Relaxed structures from a DFT study of the asymmetric 24.7° tilt grain boundary about [110], (-6 6 5)/(-7 7 1) in bcc Mo

They can include metastable forms and reference structures, such as a clean host or a free molecule. Learned potentials proposed many of the starting structures, and made any amorphous part.

A form of the boundary (Mo313), relaxed in r2SCAN:
313
Lattice="4.4559 0 0.0004 2.2279 22.0551 0.0035 2.2197 -8.1291 50.2833" pbc="T T T"
Mo 0 0 0
Mo 2.228 9.094 0.14
Mo 4.456 5.231 0.433
Mo 4.456 18.189 0.363
Mo 2.228 14.323 0.671
Mo 2.228 1.359 0.779
Mo 4.456 10.459 0.949
Mo 2.228 6.594 1.233
Mo 2.228 19.544 1.154
Mo 4.456 15.689 1.479
Mo 4.456 2.724 1.558
Mo 2.228 11.824 1.757
Mo 4.456 20.901 1.941
Mo 4.455 7.957 2.04
Mo 2.228 4.089 2.342
Mo 2.228 17.048 2.282
Mo 4.456 13.19 2.574
Mo 4.455 0.205 2.711
Mo 2.228 9.32 2.851
Mo 4.456 5.454 3.133
Mo 4.456 18.402 3.085
Mo 2.228 14.556 3.386
Mo 2.228 1.572 3.479
Mo 4.456 10.682 3.657
Mo 2.228 6.822 3.942
Mo 6.685 19.751 3.892
Mo 4.456 15.917 4.202
Mo 4.455 2.939 4.252
Mo 2.228 12.049 4.472
Mo 4.456 8.172 4.747
Mo 4.455 21.112 4.669
Mo 2.228 4.323 5.037
Mo 2.228 17.281 5.023
Mo 4.456 13.403 5.282
Mo 4.456 0.424 5.411
Mo 2.228 9.536 5.56
Mo 4.455 5.684 5.83
Mo 4.457 18.628 5.858
Mo 2.229 14.771 6.107
Mo 2.227 1.816 6.159
Mo 4.456 10.887 6.352
Mo 2.228 7.038 6.659
Mo 6.683 19.963 6.669
Mo 4.455 3.199 6.913
Mo 4.456 16.139 6.887
Mo 2.228 12.263 7.186
Mo 2.227 -0.714 7.371
Mo 4.456 8.363 7.482
Mo 2.227 4.575 7.728
Mo 6.684 17.551 7.817
Mo 4.455 0.71 8.031
Mo 4.456 13.588 8.007
Mo 2.228 9.719 8.252
Mo 4.455 5.906 8.558
Mo 2.227 2.126 8.817
Mo 2.227 14.948 8.789
Mo 4.455 18.862 8.755
Mo 4.456 11.088 8.97
Mo 4.454 16.289 9.441
Mo 6.683 20.337 9.437
Mo 2.228 7.2 9.453
Mo 4.455 3.505 9.569
Mo 2.227 -0.282 9.976
Mo 2.228 12.523 9.953
Mo 4.455 8.467 10.241
Mo 2.227 4.748 10.41
Mo 4.453 1.224 10.609
Mo 4.456 13.871 10.849
Mo 2.228 9.872 10.87
Mo 4.455 11.253 11.425
Mo 6.684 15.365 11.404
Mo 6.684 18.375 11.391
Mo 4.457 6.092 11.469
Mo 4.457 16.925 11.769
Mo 4.456 19.908 11.782
Mo 4.455 -0.715 12.091
Mo 2.225 1.294 12.218
Mo 4.456 3.23 12.366
Mo 2.227 7.442 12.388
Mo 2.229 4.57 12.837
Mo 4.456 8.968 12.945
Mo 2.227 10.547 13.341
Mo 2.228 13.601 13.374
Mo 4.456 12.122 13.635
Mo 4.455 15.104 13.652
Mo 6.684 16.717 13.815
Mo 4.455 18.274 13.943
Mo 4.456 -2.255 14.095
Mo 2.229 -0.637 14.202
Mo 4.455 0.966 14.305
Mo 2.229 2.525 14.558
Mo 4.457 4.114 14.804
Mo 4.454 7.185 14.933
Mo 2.228 5.687 14.998
Mo 2.229 8.7 15.181
Mo 4.455 10.239 15.482
Mo 2.227 11.837 15.661
Mo 4.456 13.427 15.785
Mo 6.683 14.958 15.866
Mo 4.456 16.517 16.024
Mo 6.684 18.077 16.165
Mo 2.227 -2.413 16.299
Mo 4.456 -0.842 16.425
Mo 2.227 0.715 16.575
Mo 4.456 2.265 16.761
Mo 2.228 3.815 16.986
Mo 4.456 5.39 17.125
Mo 2.227 6.954 17.283
Mo 4.456 8.485 17.439
Mo 2.227 10.05 17.643
Mo 4.455 11.614 17.834
Mo 6.683 13.188 17.972
Mo 4.455 14.754 18.11
Mo 6.683 16.314 18.244
Mo 4.456 17.874 18.391
Mo 4.455 -2.623 18.528
Mo 2.227 -1.067 18.665
Mo 4.455 0.488 18.829
Mo 2.227 2.039 18.997
Mo 4.455 3.604 19.173
Mo 2.227 5.164 19.344
Mo 4.455 6.726 19.511
Mo 2.227 8.282 19.679
Mo 4.455 9.841 19.853
Mo 6.683 11.409 20.026
Mo 4.455 12.971 20.185
Mo 6.683 14.536 20.328
Mo 4.455 16.095 20.469
Mo 6.683 17.657 20.616
Mo 2.227 -2.841 20.761
Mo 4.455 -1.282 20.906
Mo 2.226 0.273 21.068
Mo 4.455 1.828 21.227
Mo 2.226 3.388 21.395
Mo 4.455 4.949 21.558
Mo 2.227 6.51 21.733
Mo 4.454 8.067 21.901
Mo 6.683 9.628 22.068
Mo 4.455 11.19 22.232
Mo 6.683 12.753 22.395
Mo 4.455 14.315 22.546
Mo 6.682 15.877 22.695
Mo 4.455 17.437 22.843
Mo 4.454 -3.061 22.99
Mo 2.226 -1.502 23.136
Mo 4.454 0.055 23.294
Mo 2.226 1.614 23.451
Mo 4.454 3.173 23.616
Mo 2.226 4.734 23.78
Mo 4.455 6.295 23.95
Mo 6.682 7.853 24.115
Mo 4.454 9.415 24.287
Mo 6.682 10.976 24.448
Mo 4.454 12.537 24.613
Mo 6.682 14.097 24.768
Mo 4.454 15.656 24.92
Mo 6.682 17.216 25.068
Mo 2.225 -3.282 25.216
Mo 4.454 -1.723 25.365
Mo 2.226 -0.164 25.516
Mo 4.453 1.397 25.671
Mo 2.226 2.957 25.836
Mo 4.454 4.518 25.998
Mo 2.226 6.08 26.169
Mo 4.453 7.639 26.335
Mo 6.682 9.2 26.505
Mo 4.454 10.761 26.668
Mo 6.681 12.319 26.834
Mo 4.454 13.878 26.99
Mo 6.681 15.435 27.148
Mo 4.454 16.994 27.295
Mo 4.453 -3.503 27.441
Mo 2.226 -1.943 27.59
Mo 4.453 -0.381 27.738
Mo 2.225 1.18 27.889
Mo 4.453 2.744 28.052
Mo 2.225 4.305 28.217
Mo 4.453 5.867 28.384
Mo 6.681 7.424 28.552
Mo 4.453 8.985 28.727
Mo 6.681 10.546 28.89
Mo 4.453 12.105 29.057
Mo 6.681 13.661 29.216
Mo 4.453 15.216 29.379
Mo 6.681 16.774 29.523
Mo 2.224 -3.723 29.668
Mo 4.453 -2.161 29.816
Mo 2.225 -0.602 29.957
Mo 4.452 0.962 30.099
Mo 2.225 2.524 30.258
Mo 4.453 4.092 30.431
Mo 6.681 5.652 30.606
Mo 4.452 7.208 30.774
Mo 6.68 8.769 30.94
Mo 4.453 10.329 31.111
Mo 6.68 11.894 31.287
Mo 4.453 13.446 31.455
Mo 6.68 15 31.619
Mo 4.453 16.557 31.756
Mo 4.452 -3.94 31.893
Mo 2.224 -2.381 32.041
Mo 4.453 -0.821 32.174
Mo 2.224 0.746 32.312
Mo 4.453 2.32 32.45
Mo 6.68 3.884 32.641
Mo 4.452 5.448 32.845
Mo 6.68 6.979 33.001
Mo 4.452 8.543 33.159
Mo 6.68 10.119 33.298
Mo 4.452 11.668 33.523
Mo 6.681 13.218 33.709
Mo 4.452 14.775 33.86
Mo 6.681 16.346 33.985
Mo 2.224 -4.143 34.12
Mo 4.451 -2.583 34.26
Mo 2.224 -1.024 34.418
Mo 4.452 0.506 34.5
Mo 6.68 2.096 34.623
Mo 4.453 3.695 34.803
Mo 6.679 5.234 35.103
Mo 6.68 8.247 35.286
Mo 4.453 6.748 35.351
Mo 4.451 9.82 35.481
Mo 6.679 11.409 35.726
Mo 4.452 12.967 35.979
Mo 6.679 14.57 36.083
Mo 4.452 16.189 36.189
Mo 4.452 -4.341 36.341
Mo 2.224 -2.783 36.469
Mo 4.452 -1.17 36.632
Mo 4.452 1.812 36.649
Mo 6.68 0.332 36.911
Mo 6.681 3.387 36.944
Mo 4.452 4.966 37.339
Mo 6.679 9.364 37.447
Mo 6.681 6.491 37.897
Mo 4.451 10.704 37.918
Mo 6.683 12.639 38.066
Mo 4.452 14.649 38.194
Mo 4.452 -5.974 38.502
Mo 4.451 -2.991 38.516
Mo 4.451 7.842 38.815
Mo 2.224 -4.442 38.894
Mo 2.223 -1.432 38.88
Mo 4.453 2.681 38.859
Mo 4.451 0.063 39.435
Mo 6.68 4.061 39.414
Mo 4.454 12.709 39.676
Mo 6.681 9.185 39.875
Mo 4.453 5.466 40.044
Mo 6.68 1.411 40.331
Mo 6.681 14.216 40.309
Mo 4.453 10.429 40.716
Mo 2.225 -6.403 40.847
Mo 4.454 -2.355 40.843
Mo 6.68 6.733 40.831
Mo 4.452 2.846 41.314
Mo 4.452 -4.929 41.53
Mo 6.68 -1.015 41.495
Mo 6.681 11.808 41.467
Mo 4.452 8.028 41.726
Mo 6.68 4.214 42.032
Mo 4.452 0.346 42.278
Mo 4.453 13.224 42.253
Mo 2.224 -3.618 42.468
Mo 6.68 9.359 42.557
Mo 4.452 5.571 42.803
Mo 6.68 14.648 42.913
Mo 6.68 1.671 43.099
Mo 4.452 -2.206 43.397
Mo 4.452 10.735 43.372
Mo 2.225 -6.03 43.615
Mo 6.68 6.895 43.626
Mo 4.452 3.046 43.932
Mo 6.681 12.117 44.126
Mo 6.679 -0.837 44.177
Mo 4.451 -4.695 44.426
Mo 4.452 8.25 44.454
Mo 6.68 4.397 44.725
Mo 4.452 13.509 44.873
Mo 4.452 0.531 45.003
Mo 6.68 9.611 45.247
Mo 6.68 -3.348 45.261
Mo 4.452 5.761 45.538
Mo 4.452 -7.178 45.616
Mo 6.68 1.885 45.812
Mo 4.453 10.995 46.032
Mo 4.451 -1.984 46.082
Mo 6.68 7.111 46.343
Mo 2.223 -5.818 46.392
Mo 4.452 3.252 46.627
Mo 6.68 12.362 46.805
Mo 6.68 -0.623 46.898
Mo 4.452 -4.469 47.199
Mo 4.452 8.479 47.152
Mo 6.68 4.613 47.433
Mo 4.452 13.729 47.573
Mo 4.451 0.743 47.71
Mo 6.68 9.845 47.943
Mo 6.679 -3.115 48.002
Mo 4.452 5.977 48.244
Mo 4.452 -6.967 48.344
Mo 6.68 2.109 48.527
Mo 4.451 11.21 48.727
Mo 4.452 -1.755 48.805
Mo 6.68 -5.611 49.131
Mo 6.68 7.34 49.052
Mo 4.452 3.474 49.336
Mo 6.68 12.575 49.505
Mo 6.68 -0.389 49.614
Mo 4.452 -4.256 49.922
Mo 4.452 8.703 49.851
Mo 6.68 4.839 50.144
